Relaxed surfaces of Mn3TeO8 (P1)

Miller indices refer to the conventional cell with roughly a = 4.6 Å, b = 5.0 Å, c = 5.6 Å, alpha = 88.6°, beta = 88.3°, gamma = 86.3°. A slab's termination, or an adsorbate's site, needn't be the most stable one. Unless it was free, the lattice is the bulk crystal's, which may come from another functional.

A (11-1) slab with H added as an adsorbate (1 H, 18 Mn, 48 O and 6 Te atoms, net moment 1 μB), relaxed in r2SCAN+U with the first 24 atoms held:
73
Lattice="6.4307 0 0 -0.4975 13.4591 0 0 0 22.3281" pbc="T T F"
O 0.718 0.682 5.919
O 3.685 7.414 5.919
O 5.313 2.823 6.243
O 1.849 9.555 6.244
O 3.257 0.983 6.259
O -0.206 7.714 6.258
Mn 3.472 2.885 6.651
Mn 0.008 9.616 6.652
O 1.564 3.276 6.774
O 3.559 4.893 6.798
Mn 5.08 6.516 6.827
O 4.531 10.006 6.774
O 0.096 11.624 6.802
Mn 1.614 13.244 6.827
Te 0.194 1.945 7.222
Te 3.16 8.675 7.222
Mn 1.802 5.326 7.273
Mn 4.769 12.057 7.275
O -0.074 5.371 7.671
O 2.892 12.1 7.673
O 5.406 0.558 7.963
O 1.942 7.289 7.962
O 1.565 0.791 8.218
O 4.532 7.521 8.219
O 3.624 2.571 8.777
O 0.18 9.316 8.754
O 6.258 2.713 8.945
O 2.795 9.426 8.942
O 4.877 11.43 9.241
O 1.886 4.702 9.29
Mn 2.981 11.532 9.532
Mn 4.945 1.384 9.625
Mn 0.005 4.744 9.62
Mn 1.444 8.148 9.588
O 4.57 5.031 9.779
O 1.108 11.841 9.776
O 0.162 6.873 10.041
O 3.598 0.164 10.054
Mn 1.758 0.532 10.199
Te 3.235 3.741 10.242
Mn 4.778 7.215 10.187
Te -0.201 10.523 10.208
O 6.316 0.495 10.538
O 2.851 7.242 10.547
O 1.871 2.46 10.869
O 4.951 9.213 10.882
O 1.127 9.354 11.029
O 4.554 2.562 11.064
O 3.189 11.13 11.468
O 0.142 4.463 11.754
O 2.747 4.552 11.93
O 5.776 11.372 11.9
O 4.696 6.525 12.087
Mn 2.877 6.94 12.308
O 1.392 13.293 12.255
Mn 5.88 13.397 12.463
Mn 1.501 3.139 12.573
Mn 4.58 9.942 12.565
O 4.483 0.145 13.032
O 1.266 7.145 12.972
O 3.151 8.661 12.971
Te 2.71 12.125 12.979
O 0.056 1.766 13.053
Mn 4.557 2.219 13.11
Mn 1.214 9.113 13.123
Te 5.888 5.401 13.282
O 2.758 2.227 13.445
O 5.841 9.116 13.502
O 1.401 11.015 13.718
O 4.792 3.97 13.817
O 4.06 11.134 13.905
O 1.153 4.209 14.102
H 0.884 3.661 14.85

A (11-1) slab with H added as an adsorbate (1 H, 18 Mn, 48 O and 6 Te atoms, net moment 1 μB), relaxed in r2SCAN+U with the first 24 atoms held:
73
Lattice="6.4307 0 0 -0.4975 13.4591 0 0 0 22.3281" pbc="T T F"
O 1.1 4.424 5.92
O 4.066 11.152 5.919
O 4.858 4.353 6.096
O 1.395 11.083 6.095
O 2.87 2.44 6.367
O 5.836 9.169 6.366
O 4.497 0.209 6.785
O 0.089 1.861 6.799
Mn 4.644 2.403 6.775
Te 6.181 5.457 6.809
O 1.033 6.939 6.785
O 3.055 8.589 6.798
Mn 1.18 9.132 6.774
Te 2.717 12.186 6.808
Mn 1.553 3.226 7.272
Mn 2.928 6.707 7.343
Mn 4.521 9.955 7.272
Mn 5.895 13.437 7.343
O 4.879 6.629 7.585
O 1.415 13.359 7.585
O 2.788 4.645 7.942
O 5.755 11.374 7.942
O 0.195 4.417 8.31
O 3.162 11.147 8.31
O 1.132 9.36 8.75
O 4.584 2.62 8.789
O 4.941 9.222 8.949
O 1.949 2.49 8.965
O 6.333 0.535 9.292
O 2.903 7.263 9.289
Mn 1.779 0.561 9.644
Te 3.255 3.785 9.643
Mn 4.786 7.29 9.616
Te -0.185 10.528 9.612
O 3.618 0.185 9.785
O 0.188 6.919 9.788
O 1.128 11.854 10.016
O 4.58 5.104 10.073
Mn 4.976 1.395 10.228
Mn 1.549 8.156 10.201
Mn 0.018 4.79 10.327
Mn 2.998 11.542 10.26
O 1.919 4.702 10.628
O 4.891 11.451 10.557
O 2.849 9.49 10.875
O 6.275 2.678 10.976
O 3.66 2.6 11.094
O 0.238 9.358 11.053
O 1.564 0.727 11.643
O 4.589 7.606 11.588
O 5.383 0.511 11.88
O 1.966 7.402 11.861
O 2.911 12.057 12.143
O -0.131 5.426 12.184
Mn 4.777 12.048 12.528
Mn 1.84 5.419 12.611
Te 3.206 8.737 12.604
Te 0.202 1.845 12.678
Mn 5.231 6.672 12.974
O 0.152 11.626 12.963
Mn 1.566 13.112 13.004
O 1.576 3.089 13.144
Mn 0.092 9.687 13.146
O 4.593 10.053 13.058
Mn 3.45 2.63 13.25
O 3.605 4.706 13.404
O 3.243 0.799 13.638
O -0.098 7.831 13.609
O 1.919 9.623 13.617
O 5.285 2.636 13.689
O 0.679 0.516 13.939
O 3.758 7.456 13.89
H 3.663 4.888 14.35

A (11-1) slab with H added as an adsorbate (1 H, 18 Mn, 48 O and 6 Te atoms, net moment 0.9 μB), relaxed in r2SCAN+U with the first 24 atoms held:
73
Lattice="6.4307 0 0 -0.4975 13.4591 0 0 0 22.3281" pbc="T T F"
O 1.1 4.424 5.92
O 4.066 11.152 5.919
O 4.858 4.353 6.096
O 1.395 11.083 6.095
O 2.87 2.44 6.367
O 5.836 9.169 6.366
O 4.497 0.209 6.785
O 0.089 1.861 6.799
Mn 4.644 2.403 6.775
Te 6.181 5.457 6.809
O 1.033 6.939 6.785
O 3.055 8.589 6.798
Mn 1.18 9.132 6.774
Te 2.717 12.186 6.808
Mn 1.553 3.226 7.272
Mn 2.928 6.707 7.343
Mn 4.521 9.955 7.272
Mn 5.895 13.437 7.343
O 4.879 6.629 7.585
O 1.415 13.359 7.585
O 2.788 4.645 7.942
O 5.755 11.374 7.942
O 0.195 4.417 8.31
O 3.162 11.147 8.31
O 4.592 2.615 8.783
O 1.126 9.338 8.766
O 4.93 9.232 8.948
O 1.957 2.49 8.968
O 6.34 0.536 9.298
O 2.884 7.252 9.3
Mn 1.789 0.553 9.637
Te 3.269 3.781 9.625
Te -0.191 10.519 9.618
Mn 4.756 7.301 9.654
O 3.629 0.185 9.791
O 0.169 6.903 9.804
O 1.128 11.853 10.024
O 4.588 5.09 10.092
Mn 4.982 1.394 10.222
Mn 1.528 8.136 10.224
Mn 0.025 4.804 10.286
Mn 2.991 11.523 10.277
O 1.916 4.709 10.597
O 4.884 11.457 10.559
O 6.278 2.718 10.949
O 2.802 9.479 10.888
O 3.665 2.612 11.086
O 0.229 9.357 11.063
O 1.581 0.797 11.639
O 4.571 7.651 11.553
O 5.403 0.549 11.89
O 1.984 7.314 11.902
O -0.008 5.438 12.218
O 2.915 12.102 12.159
Mn 1.799 5.376 12.53
Mn 4.798 12.062 12.532
Te 3.267 8.715 12.597
Te 0.206 1.913 12.652
O 4.631 10.08 13.042
O 0.178 11.705 12.974
Mn 1.578 13.176 12.997
O 1.584 3.229 13.094
Mn 5.292 6.676 13.101
Mn 3.46 2.696 13.199
Mn 0.138 9.701 13.179
O 3.591 4.852 13.255
O 3.26 0.894 13.62
O 5.288 2.739 13.644
O 1.979 9.64 13.579
O -0.023 7.914 13.699
O 0.72 0.647 13.947
O 3.809 7.506 13.95
H 3.591 5.06 14.2

A (11-1) slab with H added as an adsorbate (1 H, 18 Mn, 48 O and 6 Te atoms, net moment 1 μB), relaxed in r2SCAN+U with the first 24 atoms held:
73
Lattice="6.4307 0 0 -0.4975 13.4591 0 0 0 22.3281" pbc="T T F"
O 0.718 0.682 5.919
O 3.685 7.414 5.919
O 5.313 2.823 6.243
O 1.849 9.555 6.244
O 3.257 0.983 6.259
O -0.206 7.714 6.258
Mn 3.472 2.885 6.651
Mn 0.008 9.616 6.652
O 1.564 3.276 6.774
O 3.559 4.893 6.798
Mn 5.08 6.516 6.827
O 4.531 10.006 6.774
O 0.096 11.624 6.802
Mn 1.614 13.244 6.827
Te 0.194 1.945 7.222
Te 3.16 8.675 7.222
Mn 1.802 5.326 7.273
Mn 4.769 12.057 7.275
O -0.074 5.371 7.671
O 2.892 12.1 7.673
O 5.406 0.558 7.963
O 1.942 7.289 7.962
O 1.565 0.791 8.218
O 4.532 7.521 8.219
O 0.195 9.295 8.723
O 3.651 2.628 8.785
O 6.266 2.715 8.945
O 2.787 9.424 8.937
O 4.856 11.391 9.236
O 1.89 4.716 9.304
Mn 2.956 11.508 9.52
Mn 4.956 1.395 9.625
Mn 0.01 4.793 9.622
Mn 1.483 8.107 9.594
O 4.566 5.155 9.78
O 1.085 11.799 9.771
O 0.117 6.877 10.019
O 3.599 0.176 10.052
Mn 1.765 0.544 10.204
Mn 4.716 7.199 10.196
Te -0.217 10.456 10.172
Te 3.238 3.769 10.26
O 6.313 0.492 10.528
O 2.836 7.199 10.466
O 4.897 9.053 10.788
O 1.906 2.486 10.892
O 1.087 9.291 11.035
O 4.582 2.606 11.069
O 3.149 11.047 11.435
O 0.15 4.494 11.694
O 5.728 11.25 11.857
O 2.831 4.584 11.981
O 4.778 6.656 11.959
O 1.373 13.233 12.231
Mn 2.956 6.712 12.396
Mn 5.858 13.324 12.436
Mn 1.497 3.184 12.625
Mn 4.507 9.807 12.551
Te 2.68 12.041 12.949
O 4.449 0.052 12.998
O 0.014 1.685 13.043
O 1.183 6.959 12.981
O 3.096 8.591 13.005
Mn 4.538 2.127 13.086
Mn 1.189 9.035 13.078
Te -0.201 5.552 13.264
O 2.748 2.231 13.456
O 5.816 9.017 13.46
O 1.365 10.95 13.696
O 4.04 11.034 13.857
O 1.117 4.336 14.016
O 4.936 3.718 14.062
H 5.623 3.466 14.699

A (11-1) slab with H added as an adsorbate (1 H, 18 Mn, 48 O and 6 Te atoms, net moment 1 μB), relaxed in r2SCAN+U with the first 24 atoms held:
73
Lattice="6.4307 0 0 -0.4975 13.4591 0 0 0 22.3281" pbc="T T F"
O 1.1 4.424 5.92
O 4.066 11.152 5.919
O 4.858 4.353 6.096
O 1.395 11.083 6.095
O 2.87 2.44 6.367
O 5.836 9.169 6.366
O 4.497 0.209 6.785
O 0.089 1.861 6.799
Mn 4.644 2.403 6.775
Te 6.181 5.457 6.809
O 1.033 6.939 6.785
O 3.055 8.589 6.798
Mn 1.18 9.132 6.774
Te 2.717 12.186 6.808
Mn 1.553 3.226 7.272
Mn 2.928 6.707 7.343
Mn 4.521 9.955 7.272
Mn 5.895 13.437 7.343
O 4.879 6.629 7.585
O 1.415 13.359 7.585
O 2.788 4.645 7.942
O 5.755 11.374 7.942
O 0.195 4.417 8.31
O 3.162 11.147 8.31
O 4.597 2.6 8.771
O 1.119 9.34 8.77
O 4.925 9.237 8.948
O 1.965 2.484 8.954
O 6.35 0.519 9.296
O 2.86 7.253 9.296
Mn 1.797 0.552 9.639
Te 3.279 3.775 9.62
Te -0.197 10.521 9.621
Mn 4.736 7.298 9.662
O 3.633 0.171 9.792
O 0.157 6.914 9.802
O 1.128 11.844 10.039
O 4.588 5.091 10.056
Mn 4.991 1.385 10.221
Mn 1.507 8.129 10.219
Mn 0.029 4.804 10.288
Mn 2.989 11.52 10.293
O 1.923 4.703 10.57
O 4.88 11.453 10.574
O 6.292 2.7 10.92
O 2.789 9.478 10.894
O 3.677 2.591 11.066
O 0.21 9.353 11.068
O 4.539 7.61 11.537
O 1.593 0.812 11.63
O 5.425 0.559 11.898
O 1.934 7.287 11.93
O -0.02 5.331 12.185
O 2.932 12.132 12.196
Mn 1.846 5.263 12.53
Mn 4.807 12.085 12.543
Te 0.228 1.944 12.641
Te 3.283 8.685 12.576
O 3.605 4.869 13.046
O 0.172 11.696 13.011
Mn 1.644 13.258 13.017
O 1.613 3.272 13.077
Mn 5.017 6.333 13.081
H 0.69 7.521 13.068
O 4.617 10.066 13.063
Mn 3.518 2.851 13.189
Mn 0.107 9.739 13.161
O 3.295 0.995 13.591
O 5.346 2.811 13.633
O -0.105 7.784 13.579
O 1.944 9.571 13.555
O 0.758 0.697 13.947
O 3.738 7.446 13.932

A (11-1) slab (18 Mn, 48 O and 6 Te atoms, net moment 2 μB), relaxed in r2SCAN+U with the first 24 atoms held:
72
Lattice="6.4307 0 0 -0.4975 13.4591 0 0 0 22.3281" pbc="T T F"
O 1.1 4.424 5.92
O 4.066 11.152 5.919
O 4.858 4.353 6.096
O 1.395 11.083 6.095
O 2.87 2.44 6.367
O 5.836 9.169 6.366
O 4.497 0.209 6.785
O 0.089 1.861 6.799
Mn 4.644 2.403 6.775
Te 6.181 5.457 6.809
O 1.033 6.939 6.785
O 3.055 8.589 6.798
Mn 1.18 9.132 6.774
Te 2.717 12.186 6.808
Mn 1.553 3.226 7.272
Mn 2.928 6.707 7.343
Mn 4.521 9.955 7.272
Mn 5.895 13.437 7.343
O 4.879 6.629 7.585
O 1.415 13.359 7.585
O 2.788 4.645 7.942
O 5.755 11.374 7.942
O 0.195 4.417 8.31
O 3.162 11.147 8.31
O 4.594 2.603 8.769
O 1.121 9.334 8.773
O 4.926 9.237 8.948
O 1.963 2.486 8.955
O 6.349 0.52 9.293
O 2.859 7.251 9.3
Mn 1.796 0.552 9.638
Te 3.276 3.777 9.622
Te -0.194 10.521 9.619
Mn 4.737 7.296 9.659
O 3.632 0.172 9.791
O 0.158 6.911 9.807
O 1.129 11.843 10.037
O 4.59 5.09 10.053
Mn 4.991 1.386 10.221
Mn 1.506 8.124 10.232
Mn 0.029 4.797 10.28
Mn 2.993 11.522 10.294
O 1.922 4.709 10.573
O 4.885 11.454 10.569
O 6.291 2.703 10.916
O 2.787 9.477 10.9
O 3.676 2.594 11.067
O 0.209 9.349 11.067
O 4.532 7.605 11.536
O 1.592 0.814 11.625
O 5.427 0.56 11.894
O 1.924 7.303 11.96
O -0.029 5.328 12.171
O 2.941 12.129 12.192
Mn 1.83 5.305 12.535
Mn 4.825 12.073 12.539
Te 0.226 1.947 12.638
Te 3.276 8.687 12.582
O 3.593 4.893 13.045
Mn 5.029 6.326 13.039
O 4.629 10.057 13.046
O 0.185 11.67 13
Mn 1.644 13.254 13.009
O 1.605 3.283 13.073
Mn 0.12 9.684 13.147
Mn 3.507 2.861 13.183
O 3.288 1.001 13.584
O 5.339 2.818 13.623
O -0.161 7.855 13.622
O 1.961 9.573 13.58
O 0.752 0.69 13.938
O 3.841 7.478 13.95

A (11-1) slab with OH added as an adsorbate (1 H, 18 Mn, 49 O and 6 Te atoms, net moment 1 μB), relaxed in r2SCAN+U with the first 24 atoms held:
74
Lattice="6.4307 0 0 -0.4975 13.4591 0 0 0 22.3281" pbc="T T F"
O 1.1 4.424 5.92
O 4.066 11.152 5.919
O 4.858 4.353 6.096
O 1.395 11.083 6.095
O 2.87 2.44 6.367
O 5.836 9.169 6.366
O 4.497 0.209 6.785
O 0.089 1.861 6.799
Mn 4.644 2.403 6.775
Te 6.181 5.457 6.809
O 1.033 6.939 6.785
O 3.055 8.589 6.798
Mn 1.18 9.132 6.774
Te 2.717 12.186 6.808
Mn 1.553 3.226 7.272
Mn 2.928 6.707 7.343
Mn 4.521 9.955 7.272
Mn 5.895 13.437 7.343
O 4.879 6.629 7.585
O 1.415 13.359 7.585
O 2.788 4.645 7.942
O 5.755 11.374 7.942
O 0.195 4.417 8.31
O 3.162 11.147 8.31
O 4.591 2.621 8.763
O 1.112 9.346 8.787
O 1.963 2.495 8.954
O 4.931 9.228 8.964
O 6.348 0.538 9.285
O 2.87 7.262 9.285
Mn 1.794 0.567 9.631
Te 3.274 3.792 9.622
Mn 4.758 7.29 9.62
Te -0.195 10.526 9.643
O 3.631 0.194 9.778
O 0.161 6.917 9.789
O 4.591 5.116 10.034
O 1.125 11.856 10.022
Mn 4.99 1.406 10.215
Mn 1.519 8.13 10.227
Mn 0.026 4.806 10.29
Mn 2.986 11.547 10.282
O 4.876 11.48 10.549
O 1.918 4.722 10.57
O 6.285 2.733 10.91
O 2.82 9.452 10.876
O 3.678 2.613 11.062
O 0.213 9.366 11.123
O 1.586 0.843 11.606
O 4.546 7.552 11.577
O 5.424 0.586 11.88
O 1.978 7.3 11.877
O -0.036 5.408 12.172
O 2.928 12.148 12.159
Mn 1.851 5.341 12.533
Mn 4.815 12.085 12.511
Te 0.222 1.972 12.634
Te 3.206 8.703 12.594
O 0.154 11.661 12.878
O 3.602 4.925 13.009
Mn 5.125 6.568 12.972
O 4.578 10.049 12.962
Mn 1.644 13.283 12.986
O 1.596 3.309 13.064
Mn 3.506 2.915 13.171
Mn 0.036 9.69 13.239
O -0.142 7.779 13.473
O 3.282 1.028 13.557
O 5.338 2.84 13.618
O 1.889 9.596 13.559
O 0.747 0.695 13.917
O 3.75 7.466 13.906
O -0.194 9.981 14.988
H 0.6 9.646 15.427

A (11-1) slab with O added as an adsorbate (18 Mn, 49 O and 6 Te atoms), relaxed in r2SCAN+U with the first 24 atoms held:
73
Lattice="6.4307 0 0 -0.4975 13.4591 0 0 0 22.3281" pbc="T T F"
O 1.1 4.424 5.92
O 4.066 11.152 5.919
O 4.858 4.353 6.096
O 1.395 11.083 6.095
O 2.87 2.44 6.367
O 5.836 9.169 6.366
O 4.497 0.209 6.785
O 0.089 1.861 6.799
Mn 4.644 2.403 6.775
Te 6.181 5.457 6.809
O 1.033 6.939 6.785
O 3.055 8.589 6.798
Mn 1.18 9.132 6.774
Te 2.717 12.186 6.808
Mn 1.553 3.226 7.272
Mn 2.928 6.707 7.343
Mn 4.521 9.955 7.272
Mn 5.895 13.437 7.343
O 4.879 6.629 7.585
O 1.415 13.359 7.585
O 2.788 4.645 7.942
O 5.755 11.374 7.942
O 0.195 4.417 8.31
O 3.162 11.147 8.31
O 4.575 2.619 8.779
O 1.128 9.349 8.767
O 1.965 2.497 8.963
O 4.928 9.224 8.956
O 6.336 0.524 9.287
O 2.885 7.268 9.289
Mn 1.793 0.561 9.624
Te 3.268 3.799 9.638
Mn 4.761 7.296 9.637
Te -0.191 10.521 9.624
O 3.624 0.186 9.788
O 0.167 6.923 9.782
O 4.59 5.126 10.036
O 1.127 11.846 10.041
Mn 4.985 1.403 10.219
Mn 1.528 8.134 10.221
Mn 0.022 4.817 10.284
Mn 2.992 11.541 10.297
O 1.916 4.764 10.545
O 4.883 11.454 10.574
O 6.285 2.714 10.849
O 2.824 9.462 10.916
O 3.683 2.639 11.109
O 0.214 9.343 11.066
O 1.584 0.823 11.593
O 4.557 7.566 11.618
O 5.432 0.576 11.877
O 1.967 7.312 11.891
O -0.043 5.429 12.163
O 2.927 12.155 12.197
Mn 1.833 5.344 12.529
Mn 4.813 12.081 12.54
Te 0.23 1.989 12.587
Te 3.195 8.705 12.641
O 1.6 3.324 12.89
O 3.596 4.901 12.983
Mn 5.125 6.571 13.007
O 0.146 11.681 13.012
Mn 1.643 13.309 13.001
O 4.572 10.048 13.064
Mn 3.501 2.956 13.211
Mn 0.05 9.66 13.178
O 3.313 1.086 13.506
O 5.355 2.889 13.531
O -0.167 7.769 13.566
O 1.882 9.58 13.621
O 0.779 0.758 13.913
O 3.727 7.435 13.928
O 3.205 3.109 14.938

A (11-1) slab with O added as an adsorbate (18 Mn, 49 O and 6 Te atoms), relaxed in r2SCAN+U with the first 24 atoms held:
73
Lattice="6.4307 0 0 -0.4975 13.4591 0 0 0 22.3281" pbc="T T F"
O 1.1 4.424 5.92
O 4.066 11.152 5.919
O 4.858 4.353 6.096
O 1.395 11.083 6.095
O 2.87 2.44 6.367
O 5.836 9.169 6.366
O 4.497 0.209 6.785
O 0.089 1.861 6.799
Mn 4.644 2.403 6.775
Te 6.181 5.457 6.809
O 1.033 6.939 6.785
O 3.055 8.589 6.798
Mn 1.18 9.132 6.774
Te 2.717 12.186 6.808
Mn 1.553 3.226 7.272
Mn 2.928 6.707 7.343
Mn 4.521 9.955 7.272
Mn 5.895 13.437 7.343
O 4.879 6.629 7.585
O 1.415 13.359 7.585
O 2.788 4.645 7.942
O 5.755 11.374 7.942
O 0.195 4.417 8.31
O 3.162 11.147 8.31
O 4.595 2.622 8.752
O 1.112 9.355 8.779
O 1.978 2.487 8.948
O 4.908 9.231 8.968
O 6.371 0.527 9.297
O 2.853 7.272 9.285
Mn 1.826 0.556 9.631
Te 3.274 3.801 9.615
Te -0.204 10.514 9.646
Mn 4.727 7.298 9.652
O 3.658 0.173 9.804
O 0.135 6.92 9.77
O 4.583 5.125 10.002
O 1.14 11.834 10.057
Mn 5.016 1.433 10.193
Mn 1.485 8.13 10.216
Mn 0.024 4.821 10.252
Mn 2.994 11.501 10.36
O 1.92 4.723 10.552
O 4.877 11.444 10.625
O 6.319 2.757 10.866
O 2.779 9.423 10.971
O 3.712 2.629 11.05
O 0.166 9.323 11.09
O 1.654 0.917 11.609
O 4.482 7.441 11.635
O 5.453 0.688 11.866
O 1.867 7.242 11.857
O -0.077 5.322 12.114
O 3.013 12.216 12.303
Mn 1.789 5.33 12.524
Mn 4.927 12.291 12.517
Te 0.268 2.055 12.611
O 0.381 11.955 12.634
Te 3.097 8.561 12.682
O 3.607 4.898 12.926
Mn 4.973 6.353 12.987
Mn 1.774 13.441 13.02
O 1.638 3.366 13.056
Mn 3.57 2.973 13.153
O 4.467 9.755 13.152
Mn -0.121 9.297 13.341
O 3.401 1.153 13.614
O 5.404 2.944 13.597
O -0.272 7.461 13.663
O 1.742 9.377 13.657
O -0.15 11.298 13.764
O 0.816 0.811 13.919
O 3.566 7.202 13.917

A (11-1) slab with O added as an adsorbate (18 Mn, 49 O and 6 Te atoms, net moment 2 μB), relaxed in r2SCAN+U with the first 24 atoms held:
73
Lattice="6.4307 0 0 -0.4975 13.4591 0 0 0 22.3281" pbc="T T F"
O 1.1 4.424 5.92
O 4.066 11.152 5.919
O 4.858 4.353 6.096
O 1.395 11.083 6.095
O 2.87 2.44 6.367
O 5.836 9.169 6.366
O 4.497 0.209 6.785
O 0.089 1.861 6.799
Mn 4.644 2.403 6.775
Te 6.181 5.457 6.809
O 1.033 6.939 6.785
O 3.055 8.589 6.798
Mn 1.18 9.132 6.774
Te 2.717 12.186 6.808
Mn 1.553 3.226 7.272
Mn 2.928 6.707 7.343
Mn 4.521 9.955 7.272
Mn 5.895 13.437 7.343
O 4.879 6.629 7.585
O 1.415 13.359 7.585
O 2.788 4.645 7.942
O 5.755 11.374 7.942
O 0.195 4.417 8.31
O 3.162 11.147 8.31
O 4.574 2.618 8.781
O 1.127 9.35 8.766
O 1.963 2.498 8.963
O 4.93 9.224 8.956
O 6.332 0.529 9.283
O 2.886 7.269 9.288
Mn 1.788 0.561 9.62
Te 3.267 3.796 9.643
Mn 4.762 7.297 9.634
Te -0.191 10.522 9.623
O 3.622 0.188 9.787
O 0.168 6.923 9.781
O 4.588 5.126 10.029
O 1.127 11.846 10.035
Mn 4.98 1.404 10.221
Mn 1.528 8.136 10.219
Mn 0.019 4.817 10.283
Mn 2.993 11.54 10.292
O 1.909 4.755 10.549
O 4.884 11.454 10.571
O 6.285 2.719 10.859
O 2.823 9.465 10.911
O 3.679 2.636 11.117
O 0.215 9.346 11.064
O 1.576 0.819 11.58
O 4.557 7.574 11.612
O 5.434 0.573 11.874
O 1.965 7.317 11.887
O -0.041 5.428 12.164
O 2.929 12.147 12.182
Mn 1.84 5.349 12.519
Mn 4.815 12.083 12.534
Te 0.23 1.98 12.587
Te 3.193 8.708 12.636
O 1.604 3.316 12.938
O 3.605 4.928 12.93
Mn 5.122 6.572 12.998
O 0.144 11.673 13.006
Mn 1.65 13.302 12.978
O 4.569 10.05 13.061
Mn 0.049 9.663 13.17
Mn 3.496 2.956 13.274
O 3.308 1.069 13.491
O 5.354 2.884 13.54
O -0.171 7.774 13.562
O 1.879 9.581 13.618
O 0.776 0.744 13.903
O 3.726 7.439 13.925
O 3.279 3.301 14.936

A (11-1) slab with O2H added as an adsorbate (1 H, 18 Mn, 50 O and 6 Te atoms, net moment 1 μB), relaxed in r2SCAN+U with the first 24 atoms held:
75
Lattice="6.4307 0 0 -0.4975 13.4591 0 0 0 22.3281" pbc="T T F"
O 1.1 4.424 5.92
O 4.066 11.152 5.919
O 4.858 4.353 6.096
O 1.395 11.083 6.095
O 2.87 2.44 6.367
O 5.836 9.169 6.366
O 4.497 0.209 6.785
O 0.089 1.861 6.799
Mn 4.644 2.403 6.775
Te 6.181 5.457 6.809
O 1.033 6.939 6.785
O 3.055 8.589 6.798
Mn 1.18 9.132 6.774
Te 2.717 12.186 6.808
Mn 1.553 3.226 7.272
Mn 2.928 6.707 7.343
Mn 4.521 9.955 7.272
Mn 5.895 13.437 7.343
O 4.879 6.629 7.585
O 1.415 13.359 7.585
O 2.788 4.645 7.942
O 5.755 11.374 7.942
O 0.195 4.417 8.31
O 3.162 11.147 8.31
O 4.59 2.621 8.767
O 1.126 9.348 8.77
O 1.962 2.495 8.955
O 4.929 9.223 8.957
O 6.347 0.531 9.29
O 2.88 7.261 9.287
Mn 1.794 0.564 9.636
Te 3.271 3.794 9.624
Mn 4.756 7.291 9.632
Te -0.191 10.519 9.63
O 3.631 0.189 9.787
O 0.162 6.917 9.783
O 4.588 5.12 10.036
O 1.125 11.849 10.037
Mn 4.988 1.407 10.215
Mn 1.515 8.13 10.216
Mn 0.023 4.809 10.29
Mn 2.988 11.54 10.297
O 1.917 4.723 10.573
O 4.88 11.443 10.585
O 6.283 2.732 10.909
O 2.826 9.453 10.911
O 3.676 2.613 11.063
O 0.214 9.343 11.076
O 1.579 0.841 11.613
O 4.553 7.552 11.617
O 5.422 0.591 11.885
O 1.954 7.296 11.884
O -0.047 5.399 12.167
O 2.93 12.145 12.178
Mn 1.835 5.335 12.542
Mn 4.824 12.107 12.516
Te 0.218 1.98 12.637
Te 3.183 8.671 12.618
O 3.593 4.92 13.014
Mn 5.105 6.534 13.007
O 0.146 11.693 12.981
Mn 1.632 13.284 12.998
O 1.592 3.314 13.066
O 4.55 10.02 13.124
Mn 3.501 2.913 13.174
Mn 0.05 9.643 13.249
O 3.278 1.028 13.563
O 5.334 2.848 13.619
O -0.172 7.711 13.577
O 1.893 9.56 13.624
O 0.746 0.718 13.931
O 3.718 7.436 13.936
H 4.37 9.988 14.972
O -0.297 10.027 15.473
O 4.867 10.039 15.833

A (11-1) slab with O2H added as an adsorbate (1 H, 18 Mn, 50 O and 6 Te atoms, net moment 1 μB), relaxed in r2SCAN+U with the first 24 atoms held:
75
Lattice="6.4307 0 0 -0.4975 13.4591 0 0 0 22.3281" pbc="T T F"
O 1.1 4.424 5.92
O 4.066 11.152 5.919
O 4.858 4.353 6.096
O 1.395 11.083 6.095
O 2.87 2.44 6.367
O 5.836 9.169 6.366
O 4.497 0.209 6.785
O 0.089 1.861 6.799
Mn 4.644 2.403 6.775
Te 6.181 5.457 6.809
O 1.033 6.939 6.785
O 3.055 8.589 6.798
Mn 1.18 9.132 6.774
Te 2.717 12.186 6.808
Mn 1.553 3.226 7.272
Mn 2.928 6.707 7.343
Mn 4.521 9.955 7.272
Mn 5.895 13.437 7.343
O 4.879 6.629 7.585
O 1.415 13.359 7.585
O 2.788 4.645 7.942
O 5.755 11.374 7.942
O 0.195 4.417 8.31
O 3.162 11.147 8.31
O 4.591 2.621 8.768
O 1.117 9.348 8.776
O 1.962 2.496 8.956
O 4.931 9.225 8.959
O 6.348 0.538 9.289
O 2.874 7.26 9.287
Mn 1.793 0.567 9.633
Te 3.273 3.794 9.625
Mn 4.757 7.291 9.627
Te -0.194 10.522 9.636
O 3.63 0.193 9.782
O 0.162 6.921 9.787
O 4.59 5.118 10.039
O 1.123 11.855 10.031
Mn 4.989 1.406 10.219
Mn 1.52 8.135 10.224
Mn 0.025 4.812 10.295
Mn 2.985 11.541 10.28
O 1.918 4.722 10.576
O 4.877 11.473 10.551
O 6.282 2.73 10.918
O 2.824 9.454 10.876
O 3.676 2.612 11.065
O 0.218 9.364 11.103
O 1.581 0.842 11.616
O 4.55 7.559 11.591
O 5.424 0.581 11.889
O 1.969 7.31 11.881
O -0.036 5.417 12.176
O 2.92 12.15 12.159
Mn 1.847 5.347 12.538
Mn 4.8 12.083 12.51
Te 0.22 1.972 12.642
Te 3.2 8.71 12.603
O 3.595 4.92 13.017
Mn 5.125 6.581 12.991
O 4.57 10.05 12.985
O 0.136 11.68 12.969
Mn 1.648 13.287 12.99
O 1.592 3.307 13.07
Mn 3.502 2.921 13.174
Mn 0.045 9.694 13.26
O -0.16 7.786 13.528
O 3.285 1.027 13.564
O 5.335 2.837 13.628
O 1.895 9.611 13.563
O 0.754 0.702 13.936
O 3.738 7.465 13.912
O -0.223 10.023 15.143
H 0.135 11.797 15.546
O 0.612 10.958 15.688
